Relaxed crystal structures

RuP3O9 (P-1), relaxed in r2SCAN:
{"group": "P-1", "cell": {"a": 5.047, "b": 7.035, "c": 10.399, "alpha": 98.75, "beta": 92.1, "gamma": 91.78}, "sites": [["Ru", "1a", 0, 0, 0], ["Ru", "1g", 0, 0.5, 0.5], ["P", "2i", 0.2417, 0.3058, 0.2317], ["P", "2i", 0.473, 0.0501, 0.8215], ["P", "2i", 0.4983, 0.3372, 0.642], ["O", "2i", 0.092, 0.2937, 0.352], ["O", "2i", 0.0886, 0.2636, 0.1039], ["O", "2i", 0.1838, 0.0776, 0.8447], ["O", "2i", 0.205, 0.3632, 0.6277], ["O", "2i", 0.3343, 0.8762, 0.0692], ["O", "2i", 0.3391, 0.6626, 0.4745], ["O", "2i", 0.3825, 0.5113, 0.2371], ["O", "2i", 0.4605, 0.8593, 0.3053], ["O", "2i", 0.4893, 0.1709, 0.2315]]}

AcRuO3 (Pnma), relaxed in r2SCAN+U:
{"group": "Pnma", "cell": {"a": 5.764, "b": 7.991, "c": 5.766}, "sites": [["Ac", "4c", 0.0449, 0.25, 0.9902], ["Ru", "4b", 0, 0, 0.5], ["O", "4c", 0.5041, 0.25, 0.0789], ["O", "8d", 0.2896, 0.0369, 0.7023]]}

RuTa2O6 (P42/mnm), relaxed in r2SCAN:
{"group": "P4_2/mnm", "cell": {"a": 4.86, "c": 8.778}, "sites": [["Ru", "2a", 0, 0, 0], ["Ta", "4e", 0, 0, 0.3241], ["O", "4f", 0.3118, 0.3118, 0], ["O", "8j", 0.2892, 0.2892, 0.3281]]}

RuTaO4 (P21212), relaxed in r2SCAN:
{"group": "P2_12_12", "cell": {"a": 4.968, "b": 4.673, "c": 5.706}, "sites": [["Ta", "2a", 0, 0, 0.8632], ["Ru", "2b", 0, 0.5, 0.3773], ["O", "4c", 0.8312, 0.2606, 0.1112], ["O", "4c", 0.6526, 0.7448, 0.3806]]}

RuNbO4 (P-421m), relaxed in r2SCAN:
{"group": "P-42_1m", "cell": {"a": 4.792, "c": 5.806}, "sites": [["Ru", "2c", 0, 0.5, 0.1099], ["Nb", "2c", 0, 0.5, 0.6448], ["O", "4e", 0.298, 0.798, 0.6238], ["O", "4e", 0.2862, 0.7862, 0.13]]}
